Relaxed structures: Fm-3m Xe(111) on P63/mmc BaAgP(11-20)

4 cells of Xe(111) on 1 of BaAgP(11-20), with [1-21] along [1-100]; the film is strained by +3.6% and +2.4% in the plane and −1.1% along its normal. The learned potential PET-MAD placed the film on the substrate, for up to three pairs of terminations. DFT then relaxed up to 6 Å on each side of the interface, with the rest of the substrate held and the rest of the film rigid, and the same atoms of each slab alone.

The interface (Ag20Ba20P20Xe24), relaxed in r2SCAN+rVV10:
84
Lattice="7.7661 0 0 0 8.8647 0 0 0 56" pbc="T T F"
Ba 3.886 0.001 7.356
P 6.258 2.217 7.392
Ba 3.882 4.432 7.357
P 1.51 6.65 7.395
Ag 0.922 2.215 7.652
Ag 6.843 6.64 7.652
P 2.619 2.22 9.559
P 5.149 6.652 9.558
Ag 5.209 2.216 9.671
Ba 7.764 4.43 9.671
Ag 2.56 6.647 9.674
Ba 0 8.863 9.665
Ba 3.883 0 11.881
Ag 1.294 2.216 11.881
P 6.472 2.216 11.881
Ba 3.883 4.432 11.881
P 1.294 6.649 11.881
Ag 6.472 6.649 11.881
Ba 0 0 14.123
P 2.589 2.216 14.123
Ag 5.177 2.216 14.123
Ba 0 4.432 14.123
Ag 2.589 6.649 14.123
P 5.177 6.649 14.123
Ba 3.883 0 16.365
Ag 1.294 2.216 16.365
P 6.472 2.216 16.365
Ba 3.883 4.432 16.365
P 1.294 6.649 16.365
Ag 6.472 6.649 16.365
Ba 0 0 18.607
P 2.589 2.216 18.607
Ag 5.177 2.216 18.607
Ba 0 4.432 18.607
Ag 2.589 6.649 18.607
P 5.177 6.649 18.607
Ba 3.883 0 20.848
Ag 1.294 2.216 20.848
P 6.472 2.216 20.848
Ba 3.883 4.432 20.848
P 1.294 6.649 20.848
Ag 6.472 6.649 20.848
Ba 0 -0.001 23.101
P 2.582 2.216 23.053
Ag 5.186 2.215 23.105
Ba 0 4.432 23.101
Ag 2.58 6.648 23.105
P 5.185 6.649 23.053
Ag 1.319 2.215 25.274
Ba 3.883 4.431 25.301
Ag 6.447 6.648 25.274
Ba 3.883 8.863 25.302
P 6.513 2.215 25.411
P 1.254 6.647 25.412
Ag 4.839 2.214 27.319
Ag 2.929 6.646 27.32
P 2.402 2.217 27.526
P 5.366 6.649 27.527
Ba 7.764 4.43 27.599
Ba 0.001 8.863 27.599
Xe 3.912 4.426 30.898
Xe 3.904 8.855 30.897
Xe 7.656 2.204 30.985
Xe 0.166 6.637 30.981
Xe 2.594 2.19 34.417
Xe 6.474 4.415 34.449
Xe 6.473 8.826 34.446
Xe 2.629 6.624 34.454
Xe 5.145 2.173 37.947
Xe 1.262 4.389 37.947
Xe 5.145 6.605 37.947
Xe 1.262 8.822 37.947
Xe 7.734 2.173 41.441
Xe 3.851 4.389 41.441
Xe 7.734 6.605 41.441
Xe 3.851 8.822 41.441
Xe 2.518 2.21 45.013
Xe 6.402 4.426 45.013
Xe 2.518 6.642 45.013
Xe 6.402 8.858 45.013
Xe 5.098 2.138 48.592
Xe 1.216 4.354 48.592
Xe 5.098 6.57 48.592
Xe 1.216 8.786 48.592

The strained slab of Fm-3m Xe(111) alone (Xe24), relaxed in r2SCAN+rVV10:
24
Lattice="7.7661 0 0 0 8.8647 0 0 0 32" pbc="T T F"
Xe 0.02 2.124 7.114
Xe 3.902 4.339 7.12
Xe 0.02 6.55 7.122
Xe 3.904 8.764 7.121
Xe 2.581 2.119 10.681
Xe 6.469 4.351 10.687
Xe 2.579 6.562 10.681
Xe 6.468 8.773 10.685
Xe 5.133 2.129 14.241
Xe 1.25 4.345 14.241
Xe 5.133 6.561 14.241
Xe 1.25 8.777 14.241
Xe 7.722 2.129 17.735
Xe 3.839 4.345 17.735
Xe 7.722 6.561 17.735
Xe 3.839 8.777 17.735
Xe 2.507 2.165 21.306
Xe 6.39 4.381 21.306
Xe 2.507 6.598 21.306
Xe 6.39 8.814 21.306
Xe 5.087 2.094 24.886
Xe 1.204 4.31 24.886
Xe 5.087 6.526 24.886
Xe 1.204 8.742 24.886
